Relaxed structures from a DFT study of 1,4-di-tert-butyl-1,4-diazabutadiene adsorbed on bare Cu(111)

They can include metastable forms and reference structures, such as a clean host or a free molecule. Learned potentials proposed many of the starting structures, and made any amorphous part.

A slab (C10Cu108H20N2), relaxed in r2SCAN+rVV10 with the first 54 atoms held:
140
Lattice="13.0813 0 0 -6.5407 11.3288 0 0 0 30" pbc="T T F"
Cu 2.907 0 5
Cu 7.267 0 5
Cu 11.628 0 5
Cu 0.727 1.259 5
Cu 5.087 1.259 5
Cu 9.448 1.259 5
Cu -1.454 2.518 5
Cu 2.907 2.518 5
Cu 7.267 2.518 5
Cu 0.727 3.776 5
Cu 5.087 3.776 5
Cu 9.448 3.776 5
Cu -1.454 5.035 5
Cu 2.907 5.035 5
Cu 7.267 5.035 5
Cu -3.634 6.294 5
Cu 0.727 6.294 5
Cu 5.087 6.294 5
Cu -1.454 7.553 5
Cu 2.907 7.553 5
Cu 7.267 7.553 5
Cu -3.634 8.811 5
Cu 0.727 8.811 5
Cu 5.087 8.811 5
Cu -5.814 10.07 5
Cu -1.454 10.07 5
Cu 2.907 10.07 5
Cu 1.454 0 7.056
Cu 5.814 0 7.056
Cu 10.174 0 7.056
Cu -0.727 1.259 7.056
Cu 3.634 1.259 7.056
Cu 7.994 1.259 7.056
Cu 1.454 2.518 7.056
Cu 5.814 2.518 7.056
Cu 10.174 2.518 7.056
Cu -0.727 3.776 7.056
Cu 3.634 3.776 7.056
Cu 7.994 3.776 7.056
Cu -2.907 5.035 7.056
Cu 1.454 5.035 7.056
Cu 5.814 5.035 7.056
Cu -0.727 6.294 7.056
Cu 3.634 6.294 7.056
Cu 7.994 6.294 7.056
Cu -2.907 7.553 7.056
Cu 1.454 7.553 7.056
Cu 5.814 7.553 7.056
Cu -5.087 8.811 7.056
Cu -0.727 8.811 7.056
Cu 3.634 8.811 7.056
Cu -2.907 10.07 7.056
Cu 1.454 10.07 7.056
Cu 5.814 10.07 7.056
Cu 6.541 1.246 9.098
Cu 2.175 1.258 9.083
Cu 10.908 1.263 9.13
Cu -0.006 2.525 9.142
Cu 4.361 2.511 9.091
Cu 8.715 2.503 9.095
Cu 10.893 3.745 9.079
Cu 6.544 3.766 9.1
Cu 0.006 5.013 9.09
Cu 4.35 5.016 9.098
Cu 8.738 5.052 9.149
Cu -2.2 6.3 9.098
Cu 2.175 6.279 9.095
Cu 6.533 6.271 9.094
Cu -0.037 7.534 9.137
Cu 4.351 7.531 9.098
Cu 8.721 7.526 9.135
Cu -2.182 8.798 9.109
Cu 2.171 8.789 9.095
Cu 6.53 8.789 9.084
Cu 4.348 10.049 9.09
Cu -4.369 10.059 9.082
Cu 0.001 10.058 9.092
Cu -2.178 11.321 9.083
Cu 2.178 11.309 9.091
Cu 6.525 11.321 9.081
Cu 2.141 3.764 9.155
Cu -1.465 5.006 10.982
Cu 0.757 1.171 11.094
Cu 5.096 1.249 11.135
Cu 9.431 1.219 11.13
Cu 2.937 2.492 11.125
Cu 7.261 2.498 11.142
Cu 9.415 3.733 11.114
Cu 5.091 3.759 11.139
Cu 7.253 5.02 11.15
Cu 0.751 6.275 11.115
Cu 5.071 6.266 11.14
Cu 2.898 7.529 11.141
Cu 7.224 7.526 11.121
Cu 0.725 8.806 11.137
Cu 5.065 8.775 11.136
Cu -3.675 8.853 11.102
Cu 2.893 10.039 11.137
Cu 7.237 10.028 11.099
Cu -1.441 10.088 11.117
Cu -3.615 11.323 11.1
Cu 0.728 11.314 11.14
Cu 5.068 11.262 11.12
Cu 11.653 2.408 11.235
Cu 2.909 5.012 11.153
Cu -1.497 7.605 11.232
Cu 0.762 3.72 11.356
Cu 9.409 6.298 11.354
N -0.58 3.34 12.867
N -2.33 6.684 12.868
C -1.59 4.319 12.959
C -1.324 5.699 12.957
H 0.496 0.836 13.222
H -0.304 5.995 13.241
H 10.475 4.02 13.251
H -3.193 9.267 13.262
H -4.537 8.111 13.51
H 1.707 2.098 13.6
H 11.168 1.164 13.889
C 0.792 1.61 13.95
C -3.606 8.5 13.935
H -0.846 8.648 14.034
C -0.324 2.615 14.156
C -2.604 7.385 14.166
C 11.501 1.887 14.64
H 8.943 5.954 14.705
H 10.679 2.576 14.842
H 1.018 4.175 14.838
C -1.32 7.974 14.755
H 1.017 1.088 14.883
H -3.848 9 14.875
H -0.602 7.198 15.029
C -3.223 6.369 15.132
C 0.137 3.64 15.199
H -2.533 5.549 15.338
H -0.647 4.368 15.412
H 11.714 1.349 15.566
H -1.55 8.541 15.658
H 0.392 3.137 16.133
H -3.467 6.849 16.082

A slab (C10Cu108H20N2), relaxed in r2SCAN+rVV10 with the first 54 atoms held:
140
Lattice="13.0813 0 0 -6.5407 11.3288 0 0 0 30" pbc="T T F"
Cu 2.907 0 5
Cu 7.267 0 5
Cu 11.628 0 5
Cu 0.727 1.259 5
Cu 5.087 1.259 5
Cu 9.448 1.259 5
Cu -1.454 2.518 5
Cu 2.907 2.518 5
Cu 7.267 2.518 5
Cu 0.727 3.776 5
Cu 5.087 3.776 5
Cu 9.448 3.776 5
Cu -1.454 5.035 5
Cu 2.907 5.035 5
Cu 7.267 5.035 5
Cu -3.634 6.294 5
Cu 0.727 6.294 5
Cu 5.087 6.294 5
Cu -1.454 7.553 5
Cu 2.907 7.553 5
Cu 7.267 7.553 5
Cu -3.634 8.811 5
Cu 0.727 8.811 5
Cu 5.087 8.811 5
Cu -5.814 10.07 5
Cu -1.454 10.07 5
Cu 2.907 10.07 5
Cu 1.454 0 7.056
Cu 5.814 0 7.056
Cu 10.174 0 7.056
Cu -0.727 1.259 7.056
Cu 3.634 1.259 7.056
Cu 7.994 1.259 7.056
Cu 1.454 2.518 7.056
Cu 5.814 2.518 7.056
Cu 10.174 2.518 7.056
Cu -0.727 3.776 7.056
Cu 3.634 3.776 7.056
Cu 7.994 3.776 7.056
Cu -2.907 5.035 7.056
Cu 1.454 5.035 7.056
Cu 5.814 5.035 7.056
Cu -0.727 6.294 7.056
Cu 3.634 6.294 7.056
Cu 7.994 6.294 7.056
Cu -2.907 7.553 7.056
Cu 1.454 7.553 7.056
Cu 5.814 7.553 7.056
Cu -5.087 8.811 7.056
Cu -0.727 8.811 7.056
Cu 3.634 8.811 7.056
Cu -2.907 10.07 7.056
Cu 1.454 10.07 7.056
Cu 5.814 10.07 7.056
Cu 2.173 1.245 9.096
Cu 6.546 1.249 9.123
Cu 10.858 1.246 9.148
Cu 0 2.499 9.085
Cu 4.357 2.503 9.094
Cu 8.714 2.489 9.13
Cu 6.549 3.735 9.129
Cu 2.179 3.76 9.091
Cu 10.9 3.76 9.085
Cu 0.001 5.013 9.08
Cu 4.359 5.02 9.085
Cu 8.71 5.026 9.079
Cu -2.186 6.279 9.087
Cu 2.175 6.282 9.082
Cu 6.532 6.284 9.083
Cu -0.005 7.537 9.085
Cu 4.356 7.546 9.087
Cu 8.708 7.548 9.083
Cu -2.193 8.79 9.089
Cu 2.183 8.835 9.134
Cu 6.531 8.809 9.091
Cu -4.369 10.061 9.094
Cu -0.008 10.066 9.095
Cu 4.324 10.066 9.147
Cu -2.187 11.313 9.091
Cu 6.525 11.319 9.095
Cu 2.173 11.318 9.216
Cu 11.649 0.005 11.145
Cu 0.73 1.246 11.141
Cu 5.023 1.244 11.121
Cu -1.41 2.523 11.117
Cu 2.893 2.502 11.141
Cu 0.735 3.762 11.131
Cu 5.074 3.756 11.129
Cu 9.479 3.837 11.076
Cu -1.428 5.039 11.109
Cu 2.908 5.004 11.12
Cu 7.249 5.049 11.108
Cu -3.638 6.314 11.106
Cu 0.721 6.259 11.11
Cu 5.084 6.262 11.117
Cu -1.47 7.53 11.136
Cu 2.908 7.508 11.085
Cu 7.263 7.537 11.125
Cu -3.664 8.795 11.137
Cu 0.688 8.751 11.098
Cu 5.109 8.777 11.117
Cu -1.526 10.02 11.126
Cu 7.258 10.059 11.131
Cu -3.661 11.31 11.137
Cu 7.287 2.537 11.237
Cu 0.587 11.246 11.165
Cu 9.501 1.31 11.325
Cu 2.953 10.041 11.357
N 8.257 1.722 12.839
H 9.178 4.331 13.03
C 7.406 0.605 13.086
H 2.326 7.267 13.194
H 4.588 8.274 13.181
N 2.517 10.095 13.309
H 6.428 0.83 13.518
H 10.47 3.17 13.497
C 1.317 10.638 13.476
H 6.82 3.927 13.706
C 9.52 3.618 13.803
H 0.551 10.074 14.026
C 8.468 2.563 14.075
C 4.388 8.768 14.144
C 2.099 7.76 14.151
H 1.02 7.935 14.181
H 4.966 9.694 14.18
C 2.901 9.048 14.31
C 7.168 3.254 14.497
H 6.372 2.538 14.708
H 9.698 4.226 14.693
H 9.882 1.148 14.888
H 2.352 7.05 14.941
H 4.744 8.092 14.924
C 8.986 1.681 15.211
H 7.333 3.842 15.402
H 8.24 0.951 15.523
C 2.692 9.583 15.735
H 1.644 9.812 15.936
H 3.283 10.482 15.902
H 9.234 2.299 16.076
H 3.01 8.825 16.453

A slab (C10Cu108H20N2), relaxed in r2SCAN+rVV10 with the first 54 atoms held:
140
Lattice="13.0813 0 0 -6.5407 11.3288 0 0 0 30" pbc="T T F"
Cu 2.907 0 5
Cu 7.267 0 5
Cu 11.628 0 5
Cu 0.727 1.259 5
Cu 5.087 1.259 5
Cu 9.448 1.259 5
Cu -1.454 2.518 5
Cu 2.907 2.518 5
Cu 7.267 2.518 5
Cu 0.727 3.776 5
Cu 5.087 3.776 5
Cu 9.448 3.776 5
Cu -1.454 5.035 5
Cu 2.907 5.035 5
Cu 7.267 5.035 5
Cu -3.634 6.294 5
Cu 0.727 6.294 5
Cu 5.087 6.294 5
Cu -1.454 7.553 5
Cu 2.907 7.553 5
Cu 7.267 7.553 5
Cu -3.634 8.811 5
Cu 0.727 8.811 5
Cu 5.087 8.811 5
Cu -5.814 10.07 5
Cu -1.454 10.07 5
Cu 2.907 10.07 5
Cu 1.454 0 7.056
Cu 5.814 0 7.056
Cu 10.174 0 7.056
Cu -0.727 1.259 7.056
Cu 3.634 1.259 7.056
Cu 7.994 1.259 7.056
Cu 1.454 2.518 7.056
Cu 5.814 2.518 7.056
Cu 10.174 2.518 7.056
Cu -0.727 3.776 7.056
Cu 3.634 3.776 7.056
Cu 7.994 3.776 7.056
Cu -2.907 5.035 7.056
Cu 1.454 5.035 7.056
Cu 5.814 5.035 7.056
Cu -0.727 6.294 7.056
Cu 3.634 6.294 7.056
Cu 7.994 6.294 7.056
Cu -2.907 7.553 7.056
Cu 1.454 7.553 7.056
Cu 5.814 7.553 7.056
Cu -5.087 8.811 7.056
Cu -0.727 8.811 7.056
Cu 3.634 8.811 7.056
Cu -2.907 10.07 7.056
Cu 1.454 10.07 7.056
Cu 5.814 10.07 7.056
Cu 6.543 1.217 9.137
Cu 10.894 1.257 9.083
Cu -0.006 2.514 9.091
Cu 4.35 2.505 9.095
Cu 8.71 2.513 9.092
Cu 2.169 3.758 9.098
Cu 6.526 3.757 9.095
Cu 10.89 3.77 9.098
Cu -0.01 5.033 9.099
Cu 4.346 5.017 9.098
Cu 8.705 5.023 9.091
Cu -2.19 6.282 9.095
Cu 2.165 6.276 9.094
Cu 6.529 6.272 9.09
Cu 4.346 7.532 9.084
Cu -4.36 7.561 9.13
Cu 0.007 7.576 9.149
Cu -2.204 8.789 9.08
Cu 2.157 8.798 9.135
Cu 6.542 8.794 9.081
Cu -4.351 10.069 9.143
Cu 0.015 10.056 9.098
Cu 4.355 10.058 9.082
Cu -6.538 11.324 9.083
Cu -2.202 11.323 9.09
Cu 2.17 11.321 9.108
Cu 2.189 1.219 9.155
Cu -1.472 10.046 10.982
Cu 11.613 0.013 11.1
Cu 0.689 1.271 11.125
Cu 5.058 1.271 11.115
Cu 9.457 1.278 11.117
Cu 7.264 2.513 11.137
Cu 11.615 2.52 11.135
Cu 0.71 3.771 11.139
Cu 5.071 3.757 11.141
Cu 9.434 3.771 11.14
Cu -1.467 5.019 11.142
Cu 2.891 5.007 11.14
Cu 7.247 5.007 11.138
Cu 0.721 6.274 11.15
Cu 5.067 6.256 11.135
Cu 9.422 6.26 11.131
Cu -1.474 7.503 11.114
Cu 2.905 7.502 11.122
Cu 7.22 7.502 11.12
Cu 5.066 8.764 11.099
Cu 2.964 10.056 11.102
Cu 7.176 10.052 11.095
Cu 2.885 2.507 11.153
Cu -3.741 8.778 11.236
Cu 0.794 11.317 11.229
Cu 2.84 0.002 11.357
Cu 0.75 8.781 11.356
N -3.358 9.978 12.867
N 0.413 10.138 12.87
C -2.003 9.597 12.96
C -0.942 10.518 12.958
H 5.344 0.221 13.241
H 7.026 9.581 13.226
H 3.096 10.616 13.244
H -1.752 8.568 13.251
H 2.717 8.892 13.543
H -5.619 11.281 13.574
H 8.597 7.713 13.914
C 2.617 9.907 13.94
C -5.554 10.253 13.942
H 7.997 1.079 13.976
C -4.112 9.836 14.157
C 1.161 10.268 14.163
C 7.612 0.365 14.711
C -4.07 8.393 14.665
H 3.03 0.484 14.813
H 0.625 8.255 14.76
H -3.054 8.071 14.901
H 3.175 9.962 14.877
H 6.965 10.188 14.876
H 6.587 0.646 14.961
C 0.564 9.27 15.161
C -3.485 10.785 15.184
H -0.483 9.497 15.368
H -2.447 10.518 15.39
H 8.207 0.454 15.622
H -4.662 8.301 15.578
H 1.109 9.307 16.106
H -4.036 10.74 16.125

A slab (C10Cu108H20N2), relaxed in r2SCAN+rVV10 with the first 54 atoms held:
140
Lattice="13.0813 0 0 -6.5407 11.3288 0 0 0 30" pbc="T T F"
Cu 2.907 0 5
Cu 7.267 0 5
Cu 11.628 0 5
Cu 0.727 1.259 5
Cu 5.087 1.259 5
Cu 9.448 1.259 5
Cu -1.454 2.518 5
Cu 2.907 2.518 5
Cu 7.267 2.518 5
Cu 0.727 3.776 5
Cu 5.087 3.776 5
Cu 9.448 3.776 5
Cu -1.454 5.035 5
Cu 2.907 5.035 5
Cu 7.267 5.035 5
Cu -3.634 6.294 5
Cu 0.727 6.294 5
Cu 5.087 6.294 5
Cu -1.454 7.553 5
Cu 2.907 7.553 5
Cu 7.267 7.553 5
Cu -3.634 8.811 5
Cu 0.727 8.811 5
Cu 5.087 8.811 5
Cu -5.814 10.07 5
Cu -1.454 10.07 5
Cu 2.907 10.07 5
Cu 1.454 0 7.056
Cu 5.814 0 7.056
Cu 10.174 0 7.056
Cu -0.727 1.259 7.056
Cu 3.634 1.259 7.056
Cu 7.994 1.259 7.056
Cu 1.454 2.518 7.056
Cu 5.814 2.518 7.056
Cu 10.174 2.518 7.056
Cu -0.727 3.776 7.056
Cu 3.634 3.776 7.056
Cu 7.994 3.776 7.056
Cu -2.907 5.035 7.056
Cu 1.454 5.035 7.056
Cu 5.814 5.035 7.056
Cu -0.727 6.294 7.056
Cu 3.634 6.294 7.056
Cu 7.994 6.294 7.056
Cu -2.907 7.553 7.056
Cu 1.454 7.553 7.056
Cu 5.814 7.553 7.056
Cu -5.087 8.811 7.056
Cu -0.727 8.811 7.056
Cu 3.634 8.811 7.056
Cu -2.907 10.07 7.056
Cu 1.454 10.07 7.056
Cu 5.814 10.07 7.056
Cu 2.175 1.245 9.098
Cu 6.53 1.246 9.094
Cu 10.893 1.245 9.096
Cu -0.006 2.503 9.099
Cu 4.352 2.505 9.1
Cu 8.712 2.504 9.097
Cu 2.173 3.762 9.098
Cu 6.532 3.763 9.098
Cu 10.897 3.769 9.115
Cu -0.014 5.019 9.113
Cu 4.353 5.022 9.099
Cu 8.711 5.024 9.097
Cu -2.184 6.273 9.115
Cu 2.172 6.279 9.098
Cu 6.533 6.284 9.096
Cu -0.009 7.538 9.098
Cu 4.354 7.539 9.098
Cu 8.714 7.542 9.098
Cu -2.189 8.797 9.098
Cu 2.172 8.797 9.098
Cu 6.535 8.8 9.098
Cu -4.368 10.057 9.1
Cu -0.01 10.058 9.096
Cu 4.354 10.056 9.093
Cu -2.189 11.317 9.098
Cu 2.169 11.314 9.092
Cu 6.534 11.315 9.098
Cu 0.72 1.234 11.135
Cu 5.074 1.238 11.138
Cu 9.431 1.233 11.126
Cu 2.897 2.496 11.14
Cu 7.249 2.495 11.133
Cu 11.62 2.489 11.126
Cu 0.723 3.752 11.139
Cu 5.074 3.756 11.139
Cu 9.426 3.756 11.123
Cu 2.897 5.012 11.133
Cu 7.247 5.018 11.13
Cu 0.716 6.276 11.133
Cu 5.077 6.273 11.135
Cu 9.431 6.281 11.133
Cu -1.467 7.539 11.138
Cu 2.898 7.533 11.13
Cu 7.254 7.534 11.138
Cu -3.646 8.793 11.14
Cu 0.712 8.796 11.123
Cu 5.078 8.793 11.134
Cu 7.256 10.049 11.14
Cu -1.469 10.054 11.134
Cu 2.899 10.056 11.125
Cu -3.645 11.308 11.14
Cu 0.713 11.314 11.13
Cu 5.077 11.302 11.133
Cu -1.46 5.018 11.206
H 9.462 4.111 13.317
H 11.388 2.463 13.354
H 2.525 7.22 13.518
H 0.601 8.924 13.519
H 0.272 6.687 13.697
H 3.626 8.444 14.168
H 1.696 10.154 14.155
C 11.314 2.421 14.449
C 9.403 4.041 14.411
C 2.9 7.675 14.444
C 1.016 9.348 14.442
N -1.397 4.79 14.453
H 10.636 1.604 14.708
H 8.7 3.246 14.665
H -0.772 2.201 14.84
H 9.013 4.994 14.776
C 0.19 6.553 14.792
C 10.789 3.752 14.987
H 3.412 6.898 15.015
H 0.188 9.773 15.014
C -0.725 5.513 15.254
C 1.755 8.285 15.255
N 0.819 7.224 15.666
H -0.77 5.424 16.344
H 3.016 9.707 16.297
C 10.694 3.679 16.512
C 2.308 8.91 16.534
H 9.994 2.888 16.785
H 10.325 4.614 16.939
H -1.424 3.442 16.969
H 2.819 8.155 17.134
H 1.497 9.327 17.132

The free adsorbate (C10H20N2), relaxed in r2SCAN+rVV10:
32
C10H20N2
C 3.763 -0.363 -1.229
C 3.038 0.196 0
C 3.081 1.723 -0.022
C 3.714 -0.327 1.272
N 1.703 -0.402 -0.018
C 0.658 0.319 -0.011
C -0.658 -0.319 -0.023
N -1.703 0.403 0.003
C -3.038 -0.196 -0.002
C -3.081 -1.72 -0.086
C -3.711 0.274 1.292
C -3.765 0.413 -1.205
H 4.805 -0.04 -1.232
H 3.288 -0.011 -2.147
H 3.729 -1.452 -1.222
H 4.12 2.056 -0.019
H 2.591 2.154 0.854
H 2.604 2.126 -0.918
H 3.203 0.05 2.159
H 3.682 -1.416 1.294
H 4.755 -0.001 1.306
H 0.647 1.414 0.004
H -0.647 -1.413 -0.054
H -2.606 -2.086 -0.999
H -2.59 -2.187 0.77
H -4.12 -2.054 -0.095
H -3.679 1.361 1.36
H -3.198 -0.14 2.162
H -4.752 -0.053 1.315
H -3.293 0.099 -2.137
H -4.808 0.091 -1.218
H -3.731 1.501 -1.152

A slab (C10Cu108H20N2), relaxed in rev-vdW-DF2 with the first 54 atoms held:
140
Lattice="13.2553 0 0 -6.6277 11.4794 0 0 0 30.399" pbc="T T F"
Cu 2.946 0 5.066
Cu 7.364 0 5.066
Cu 11.783 0 5.066
Cu 0.737 1.276 5.066
Cu 5.155 1.276 5.066
Cu 9.574 1.276 5.066
Cu -1.473 2.551 5.066
Cu 2.946 2.551 5.066
Cu 7.364 2.551 5.066
Cu 0.737 3.826 5.066
Cu 5.155 3.826 5.066
Cu 9.574 3.826 5.066
Cu -1.473 5.102 5.066
Cu 2.946 5.102 5.066
Cu 7.364 5.102 5.066
Cu -3.682 6.378 5.066
Cu 0.737 6.378 5.066
Cu 5.155 6.378 5.066
Cu -1.473 7.654 5.066
Cu 2.946 7.654 5.066
Cu 7.364 7.654 5.066
Cu -3.682 8.928 5.066
Cu 0.737 8.928 5.066
Cu 5.155 8.928 5.066
Cu -5.891 10.204 5.066
Cu -1.473 10.204 5.066
Cu 2.946 10.204 5.066
Cu 1.473 0 7.15
Cu 5.891 0 7.15
Cu 10.309 0 7.15
Cu -0.737 1.276 7.15
Cu 3.682 1.276 7.15
Cu 8.1 1.276 7.15
Cu 1.473 2.551 7.15
Cu 5.891 2.551 7.15
Cu 10.309 2.551 7.15
Cu -0.737 3.826 7.15
Cu 3.682 3.826 7.15
Cu 8.1 3.826 7.15
Cu -2.946 5.102 7.15
Cu 1.473 5.102 7.15
Cu 5.891 5.102 7.15
Cu -0.737 6.378 7.15
Cu 3.682 6.378 7.15
Cu 8.1 6.378 7.15
Cu -2.946 7.654 7.15
Cu 1.473 7.654 7.15
Cu 5.891 7.654 7.15
Cu -5.155 8.928 7.15
Cu -0.737 8.928 7.15
Cu 3.682 8.928 7.15
Cu -2.946 10.204 7.15
Cu 1.473 10.204 7.15
Cu 5.891 10.204 7.15
Cu 11.037 1.27 9.202
Cu -0.006 2.543 9.21
Cu 4.405 2.535 9.212
Cu 8.824 2.543 9.211
Cu 2.196 3.802 9.218
Cu 6.611 3.802 9.215
Cu 11.033 3.816 9.218
Cu -0.012 5.097 9.219
Cu 4.402 5.079 9.217
Cu 8.818 5.087 9.211
Cu -2.222 6.361 9.212
Cu 2.191 6.354 9.213
Cu 6.613 6.351 9.208
Cu 4.401 7.629 9.203
Cu -2.235 8.902 9.199
Cu 6.626 8.904 9.196
Cu 0.014 10.185 9.22
Cu 4.413 10.188 9.196
Cu -2.233 11.469 9.21
Cu 2.194 11.468 9.226
Cu 6.628 11.473 9.198
Cu 2.219 1.228 9.28
Cu 6.628 1.228 9.257
Cu -4.42 7.66 9.252
Cu 0.006 7.675 9.27
Cu 2.18 8.91 9.254
Cu -4.407 10.199 9.264
Cu -1.497 10.174 11.124
Cu 11.764 0.005 11.25
Cu 5.129 8.875 11.248
Cu 3 10.182 11.233
Cu 7.266 10.179 11.225
Cu 0.696 1.278 11.275
Cu 5.119 1.283 11.255
Cu 9.579 1.286 11.265
Cu 2.919 2.53 11.306
Cu 7.356 2.536 11.287
Cu 11.766 2.546 11.284
Cu 0.716 3.814 11.289
Cu 5.134 3.8 11.291
Cu 9.555 3.813 11.29
Cu -1.491 5.079 11.293
Cu 2.925 5.066 11.29
Cu 7.34 5.066 11.287
Cu 5.13 6.334 11.284
Cu 9.544 6.339 11.281
Cu 0.726 6.354 11.301
Cu -1.496 7.594 11.255
Cu 2.937 7.598 11.27
Cu 7.311 7.596 11.268
Cu -3.798 8.892 11.391
Cu 0.805 11.455 11.383
Cu 0.754 8.892 11.534
Cu -3.752 11.472 11.538
N -3.389 10.098 13.044
N 0.396 10.269 13.046
C -2.028 9.722 13.13
C -0.964 10.645 13.13
H 5.407 0.205 13.409
H -1.773 8.684 13.413
H 7.161 9.673 13.414
H 3.101 10.706 13.419
H 2.692 8.989 13.769
H -5.678 11.386 13.777
H 8.121 1.075 14.119
H -4.499 7.812 14.108
C 2.604 10.024 14.138
C -5.595 10.348 14.138
C -4.14 9.95 14.342
C 1.148 10.414 14.344
C 7.705 0.378 14.864
C -4.077 8.503 14.855
H 3.078 0.466 14.991
H 0.568 8.412 14.982
H 6.674 0.688 15.092
H -3.048 8.186 15.08
H 3.161 10.1 15.084
H 7.103 10.268 15.084
C 0.529 9.444 15.365
C -3.517 10.911 15.368
H -0.519 9.698 15.577
H -2.471 10.65 15.58
H 8.29 0.472 15.792
H -4.66 8.408 15.783
H 1.085 9.485 16.313
H -4.074 10.867 16.316

A slab (C10Cu108H20N2), relaxed in vdW-DF2 with the first 54 atoms held:
140
Lattice="13.7917 0 0 -6.8958 11.9439 0 0 0 31.629" pbc="T T F"
Cu 3.065 0 5.271
Cu 7.662 0 5.271
Cu 12.259 0 5.271
Cu 0.766 1.327 5.271
Cu 5.363 1.327 5.271
Cu 9.961 1.327 5.271
Cu -1.533 2.655 5.271
Cu 3.065 2.655 5.271
Cu 7.662 2.655 5.271
Cu 0.767 3.981 5.271
Cu 5.363 3.981 5.271
Cu 9.961 3.981 5.271
Cu -1.533 5.308 5.271
Cu 3.065 5.308 5.271
Cu 7.662 5.308 5.271
Cu -3.831 6.636 5.271
Cu 0.766 6.636 5.271
Cu 5.363 6.636 5.271
Cu -1.533 7.963 5.271
Cu 3.065 7.963 5.271
Cu 7.662 7.963 5.271
Cu -3.831 9.289 5.271
Cu 0.767 9.289 5.271
Cu 5.363 9.289 5.271
Cu -6.13 10.617 5.271
Cu -1.533 10.617 5.271
Cu 3.065 10.617 5.271
Cu 1.533 0 7.439
Cu 6.13 0 7.439
Cu 10.726 0 7.439
Cu -0.766 1.327 7.439
Cu 3.831 1.327 7.439
Cu 8.428 1.327 7.439
Cu 1.533 2.655 7.439
Cu 6.13 2.655 7.439
Cu 10.726 2.655 7.439
Cu -0.766 3.981 7.439
Cu 3.831 3.981 7.439
Cu 8.428 3.981 7.439
Cu -3.065 5.308 7.439
Cu 1.533 5.308 7.439
Cu 6.13 5.308 7.439
Cu -0.767 6.636 7.439
Cu 3.831 6.636 7.439
Cu 8.428 6.636 7.439
Cu -3.065 7.963 7.439
Cu 1.533 7.963 7.439
Cu 6.13 7.963 7.439
Cu -5.363 9.289 7.439
Cu -0.767 9.289 7.439
Cu 3.831 9.289 7.439
Cu -3.065 10.617 7.439
Cu 1.533 10.617 7.439
Cu 6.13 10.617 7.439
Cu 6.896 1.26 9.644
Cu 11.48 1.314 9.567
Cu -0.008 2.639 9.578
Cu 4.572 2.637 9.567
Cu 9.174 2.639 9.578
Cu 2.277 3.946 9.589
Cu 6.871 3.944 9.587
Cu 11.474 3.961 9.588
Cu -0.018 5.297 9.588
Cu 4.571 5.278 9.586
Cu 9.167 5.288 9.581
Cu -2.321 6.605 9.571
Cu 2.272 6.605 9.58
Cu 6.874 6.597 9.573
Cu 4.571 7.93 9.571
Cu -4.598 7.976 9.645
Cu 0.008 7.985 9.645
Cu -2.328 9.252 9.574
Cu 2.253 9.262 9.627
Cu 6.889 9.251 9.556
Cu 0.013 10.59 9.601
Cu 4.594 10.593 9.552
Cu -2.323 11.923 9.573
Cu 2.269 11.923 9.606
Cu 6.896 11.936 9.557
Cu 2.313 1.255 9.671
Cu -4.579 10.602 9.656
Cu -1.568 10.58 11.545
Cu 7.529 10.585 11.647
Cu 0.723 1.313 11.739
Cu 9.969 1.335 11.717
Cu 5.295 1.359 11.678
Cu 12.239 2.635 11.745
Cu 0.734 3.96 11.75
Cu 5.32 6.579 11.745
Cu 9.92 6.586 11.747
Cu -1.554 7.854 11.679
Cu 3.037 7.899 11.731
Cu 7.584 7.882 11.723
Cu 5.327 9.218 11.711
Cu 3.136 10.571 11.655
Cu 5.338 11.941 11.709
Cu 3.017 2.618 11.777
Cu 7.644 2.621 11.751
Cu 5.327 3.951 11.753
Cu 9.932 3.957 11.754
Cu -1.561 5.262 11.755
Cu 3.03 5.259 11.751
Cu 7.625 5.256 11.75
Cu 0.752 6.606 11.768
Cu -4.01 9.234 11.913
Cu 0.875 11.909 11.9
Cu 2.967 0.011 12.168
Cu 0.782 9.212 12.152
N -3.474 10.479 13.634
N 0.341 10.692 13.632
C -2.092 10.131 13.715
C -1.04 11.039 13.713
H 5.596 0.139 13.907
H -1.835 9.087 13.915
H 7.6 10.018 14.097
H 3.038 11.286 14.103
H 2.74 9.559 14.397
H -5.801 11.714 14.458
H 8.173 1.087 14.822
H -4.529 8.154 14.764
C 2.575 10.568 14.785
C -5.689 10.684 14.805
C -4.206 10.312 14.973
C 1.075 10.855 14.97
C 7.799 0.346 15.533
C -4.103 8.852 15.49
H 3.261 0.372 15.641
H 0.619 8.803 15.579
H -3.07 8.557 15.686
H 3.09 10.648 15.746
H 6.755 0.579 15.758
H 7.586 10.593 15.764
C 0.505 9.816 15.974
C -3.58 11.287 16.007
H -0.553 9.99 16.176
H -2.535 11.047 16.207
H -4.656 8.751 16.427
H 8.364 0.45 16.463
H 1.042 9.879 16.924
H -4.124 11.228 16.953

The free adsorbate (C10H20N2), relaxed in rev-vdW-DF2:
32
C10H20N2
C -3.848 0.001 0.995
C -2.999 -0.575 -0.151
C -3.237 0.232 -1.432
C -3.38 -2.047 -0.382
N -1.618 -0.593 0.346
C -0.683 0.026 -0.264
C 0.682 -0.02 0.268
N 1.618 0.596 -0.344
C 2.999 0.576 0.152
C 3.233 -0.215 1.443
C 3.843 -0.022 -0.987
C 3.39 2.048 0.361
H -4.917 -0.048 0.739
H -3.581 1.051 1.183
H -3.676 -0.569 1.918
H -4.298 0.176 -1.711
H -2.649 -0.162 -2.275
H -2.981 1.293 -1.298
H -2.774 -2.48 -1.192
H -3.203 -2.632 0.53
H -4.441 -2.128 -0.658
H -0.809 0.614 -1.189
H 0.807 -0.606 1.194
H 2.647 0.193 2.281
H 2.973 -1.277 1.323
H 4.295 -0.16 1.721
H 3.673 0.535 -1.918
H 3.569 -1.073 -1.159
H 4.912 0.024 -0.733
H 2.787 2.496 1.165
H 4.452 2.126 0.636
H 3.217 2.622 -0.559
